Relaxed surfaces of WMoTe4 (Pmn21)

Miller indices refer to the conventional cell with roughly a = 3.5 Å, b = 6.3 Å, c = 14.3 Å. A slab's termination, or an adsorbate's site, needn't be the most stable one. Unless it was free, the lattice is the bulk crystal's, which may come from another functional.

A (001) slab (2 Mo, 8 Te and 2 W atoms), relaxed in r2SCAN+rVV10 with the first 4 atoms held:
12
Lattice="3.4965 0 0 0 6.3005 0 0 0 26.0071" pbc="T T F"
Te 1.748 2.197 10.885
Te 0 5.369 11.501
Te 0 1.927 14.506
Te 1.748 5.026 15.119
Te 1.748 4.372 7.374
Te 0 1.276 7.966
W 0 3.753 9.333
Mo 1.748 6.008 9.54
W 1.748 2.549 16.47
Mo 0 0.293 16.676
Te 0 4.109 18.038
Te 1.748 0.925 18.632

A (112) slab (8 Mo, 32 Te and 8 W atoms), relaxed in r2SCAN+rVV10 with the first 14 atoms held:
48
Lattice="7.2057 0 0 3.3932 15.5265 0 0 0 26.6467" pbc="T T F"
Mo 2.709 3.798 11.764
W 7.095 3.436 12.082
Te 9.097 12.559 12.849
W 6.887 10.828 12.949
Te 6.788 0.911 12.99
Te 5.475 13.129 13.082
Te 3.231 1.464 13.255
Te 5.498 8.54 13.305
Te 4.886 4.558 13.404
Mo 4.068 10.847 13.43
Te 9.055 9.113 13.523
Te 1.301 5.12 13.656
Mo 1.012 2.594 14.574
W 5.399 2.232 14.893
Te 3.112 4.408 7.135
Te 6.712 4.546 7.535
W 1.66 4.609 9.305
Mo 4.602 4.668 9.288
Te 3.618 13.421 9.46
Te 7.206 13.968 9.502
Te 1.265 2.148 10.1
Te 4.899 2.403 10.432
Te 7.213 9.808 10.418
W 8.663 12.008 10.418
Te 6.756 5.879 10.547
Te 3.666 10.287 10.552
Mo 5.763 12.084 10.689
Te 3.14 6.301 10.795
Te 7.422 11.388 15.663
W 5.255 9.646 15.762
Te 8.382 15.244 15.846
Te 3.812 11.919 15.896
Te 1.386 0.137 16.118
Te 3.871 7.31 16.101
Te 7.413 7.742 16.09
Mo 2.43 9.648 16.146
Te 3.207 3.595 16.248
Te 6.834 3.875 16.563
Mo 6.475 1.411 17.341
W 3.547 1.327 17.385
W 3.466 8.342 18.449
Mo 7.734 8.365 18.522
Te 5.578 10.126 18.621
Te 9.196 10.582 18.673
Te 1.424 1.465 19.127
Te 5.005 1.733 19.511
Te 5.616 6.925 19.534
Te 2.019 6.477 19.596

A (011) slab (4 Mo, 16 Te and 4 W atoms), relaxed in r2SCAN+rVV10 with the first 10 atoms held:
24
Lattice="3.4965 0 0 0 15.6007 0 0 0 26.596" pbc="T T F"
W 1.748 6.115 11.411
Mo 1.748 13.852 11.78
Te 0 11.8 11.987
Te 0 0.309 12.585
Te 1.748 8.352 13.134
Te 0 5.325 13.462
Te 1.748 13.628 14.601
Te 1.748 2.121 15.172
Mo 0 7.56 15.197
W 0 0.075 15.398
Te 1.748 5.39 7.284
Te 1.748 11.306 8.438
Te 1.748 15.045 9.277
Mo 0 5.113 9.387
W 0 13.029 9.653
Te 0 7.698 10.076
Te 1.748 3.478 10.633
Te 0 10.212 16.016
Te 1.748 5.984 16.546
W 1.748 8.554 17.229
Mo 1.748 0.896 17.52
Te 0 14.471 17.866
Te 0 2.693 18.664
Te 0 8.332 19.321

A (111) slab (8 Mo, 32 Te and 8 W atoms), relaxed in r2SCAN+rVV10 with the first 19 atoms held:
48
Lattice="7.2057 0 0 1.6966 14.5956 0 0 0 26.5407" pbc="T T F"
Te 3.779 0.426 11.086
W 6.887 12.738 11.399
Mo 2.709 5.611 11.59
Mo 4.068 12.85 11.867
W 7.095 5.317 11.972
Te 5.498 10.561 12.188
Te 1.849 11.165 12.292
Te 4.886 6.673 13.053
Te 1.301 7.273 13.192
Te 6.788 3.015 13.349
Te 3.231 3.609 13.502
Te 7.4 13.777 13.957
Te 3.779 14.382 14.076
W 5.191 12.098 14.388
Mo 1.012 4.971 14.579
Mo 2.372 12.209 14.857
W 5.399 4.677 14.961
Te 3.801 9.921 15.178
Te 7.358 10.525 15.281
Te 3.113 5.226 6.945
Te 6.715 5.55 7.277
Te 5.607 0.638 7.5
Te 1.985 0.193 7.627
W 8.768 13.548 8.862
W 1.66 5.939 9.006
Mo 4.593 6.002 8.973
Mo 5.838 13.581 8.952
Te 7.328 11.326 9.115
Te 3.723 11.813 9.113
Te 6.753 7.429 9.978
Te 3.131 7.884 10.151
Te 1.267 3.679 10.253
Te 4.918 4.01 10.535
Te 0.183 0.026 11.148
Te 3.207 6.273 16.025
Te 6.838 6.615 16.276
Te 4.988 2.385 16.375
Te 1.383 2.847 16.574
Te 5.6 13.16 17.085
Te 2.062 13.659 17.173
W 3.493 11.376 17.329
Mo 6.472 4.344 17.514
W 3.548 4.264 17.572
Mo 7.814 11.502 17.578
Te 2.067 9.664 18.747
Te 5.624 10.306 18.78
Te 1.421 4.735 19.255
Te 5.001 5.076 19.581

A (110) slab (8 Mo, 32 Te and 8 W atoms), relaxed in r2SCAN+rVV10 with the first 18 atoms held:
48
Lattice="7.2057 0 0 0 14.2718 0 0 0 27.3107" pbc="T T F"
W 7.095 7.138 11.655
Te 0.195 1.554 11.825
Te 3.779 2.17 11.814
Te 4.886 8.69 12.429
Te 1.301 9.306 12.439
W 5.191 0.002 12.598
Mo 2.372 0.21 13.033
Te 6.788 5.175 13.484
Te 3.231 5.788 13.51
Te 3.801 12.311 13.826
Te 0.153 12.924 13.801
Mo 1.012 7.346 14.278
W 5.399 7.138 14.713
Te 5.704 1.554 14.882
Te 2.082 2.17 14.872
Te 3.189 8.69 15.486
Te 6.81 9.306 15.496
W 3.494 0.002 15.655
Te 3.114 5.897 6.798
Te 6.722 6.279 7.046
Te 1.891 0.899 8.33
Te 5.485 1.657 8.302
W 1.659 7.044 8.649
Mo 4.606 7.098 8.6
Te 6.758 8.738 9.242
Te 3.133 9.176 9.357
W 6.91 0.081 9.804
Mo 4.034 0.253 10.038
Te 1.261 5.132 10.371
Te 4.923 5.518 10.563
Te 1.919 12.847 10.647
Te 5.479 12.325 10.68
Mo 2.686 7.305 11.302
Mo 0.698 0.169 16.009
Te 5.11 5.189 16.631
Te 1.465 5.711 16.663
Te 5.666 12.654 16.748
Te 2.123 12.268 16.939
Mo 6.555 7.389 17.273
W 3.679 7.216 17.507
Te 0.25 2.04 17.954
Te 3.831 1.602 18.069
W 1.724 14.18 18.662
Mo 5.983 14.234 18.711
Te 1.493 8.035 18.981
Te 5.105 8.793 19.009
Te 3.867 13.415 20.265
Te 0.269 13.032 20.513

A (012) slab (6 Mo, 24 Te and 6 W atoms), relaxed in r2SCAN+rVV10 with the first 19 atoms held:
36
Lattice="3.4965 0 0 0 19.0387 0 0 0 31.0331" pbc="T T F"
W 1.748 10.024 12.023
Te 1.748 3.185 12.093
Te 1.748 7.33 12.247
Te 1.748 18.149 12.788
W 0 1.304 12.928
Te 1.748 12.677 12.988
Te 0 9.891 14.217
Mo 1.748 2.64 14.755
Te 0 4.846 14.899
Te 0 15.256 14.982
Mo 0 12.547 15.194
Te 0 0.748 15.574
W 1.748 14.194 16.746
Te 1.748 7.356 16.816
Te 1.748 11.5 16.97
Te 1.748 3.28 17.511
W 0 5.474 17.651
Te 1.748 16.847 17.711
Te 0 14.061 18.94
Te 1.748 17.724 7.307
Te 1.748 13.932 7.786
Te 1.748 7.898 8.417
W 0 15.964 8.355
Mo 1.748 17.46 10.063
Te 0 0.632 10.16
Te 0 11.065 10.24
Mo 0 8.392 10.483
Te 0 15.608 10.981
Mo 1.748 6.894 19.43
Te 0 0.479 19.846
Mo 0 16.74 19.894
Te 0 8.948 19.998
Te 0 5.069 20.37
W 1.748 18.325 21.515
Te 1.748 15.669 21.654
Te 0 18.784 23.568

A (123) slab (12 Mo, 48 Te and 12 W atoms), relaxed in r2SCAN+rVV10 with the first 27 atoms held:
72
Lattice="9.4126 0 0 -1.6198 15.9055 0 0 0 28.7777" pbc="T T F"
Te 5.507 8.348 12.04
Te 6.14 12.898 12.149
W 7.221 10.423 12.269
Te 9.288 0.642 12.925
Te 0.149 11.822 12.942
Te 7.811 4.523 13.007
W 4.133 2.074 13.074
Te -0.532 8.398 13.325
Mo 6.94 2.038 13.618
Te 1.629 15.499 13.67
Te 1.792 3.461 13.771
Mo 1.815 9.799 14.008
Te 2.91 7.315 14.14
Te 3.542 11.865 14.25
W 4.623 9.39 14.369
Te 6.964 10.788 15.042
Te 5.071 15.515 15.025
Te 5.214 3.49 15.108
W 1.535 1.041 15.174
Te 6.283 7.365 15.426
Mo 4.343 1.005 15.718
Te -0.969 14.465 15.77
Te 8.607 2.428 15.871
Mo -0.782 8.766 16.108
Te 0.312 6.282 16.24
Te 0.945 10.832 16.35
W 2.025 8.357 16.469
Te 1.723 3.939 7.286
Te 5.042 3.109 8.634
Te 4.746 10.972 8.935
W -0.068 4.108 9.146
Te 7.115 5.403 9.069
Te -0.597 13.451 9.21
Te 8.406 1.676 9.392
Mo 2.693 3.738 9.787
Te 8.17 9.298 9.929
Mo 7.005 11.716 9.97
Te 2.765 12.672 10.4
W 0.387 11.334 10.455
Te 2.395 1.41 10.809
W 6.733 3.118 10.979
Te 1.122 5.523 11.035
Te 2.199 9.324 11.117
Te 5.836 0.668 11.516
Mo 0.1 3.016 11.578
Te 4.508 4.586 11.684
Mo 4.401 10.815 11.919
Te 4.346 9.794 17.122
Te 2.324 14.358 17.094
W 8.346 0.04 17.24
Te 2.612 2.406 17.272
Te 3.747 6.205 17.31
Te 5.724 13.43 17.75
Mo 0.108 15.854 17.811
Te 6.043 1.613 18.004
Mo 6.044 7.755 18.12
Te 7.171 5.2 18.331
W -0.575 7.324 18.541
Te 7.754 9.796 18.461
W 4.132 15.175 19.004
Te 1.638 8.779 19.328
Te 0.048 1.388 19.392
Te -0.246 13.561 19.698
Mo 6.917 14.855 19.658
Mo 3.449 6.737 19.785
Te 1.104 5.414 19.91
Te 1.762 15.802 20.175
W 6.215 6.438 20.427
Te 5.018 8.803 20.451
Te 4.453 4.699 21.215
Te 8.444 7.107 21.522
Te 5.067 15.168 21.479
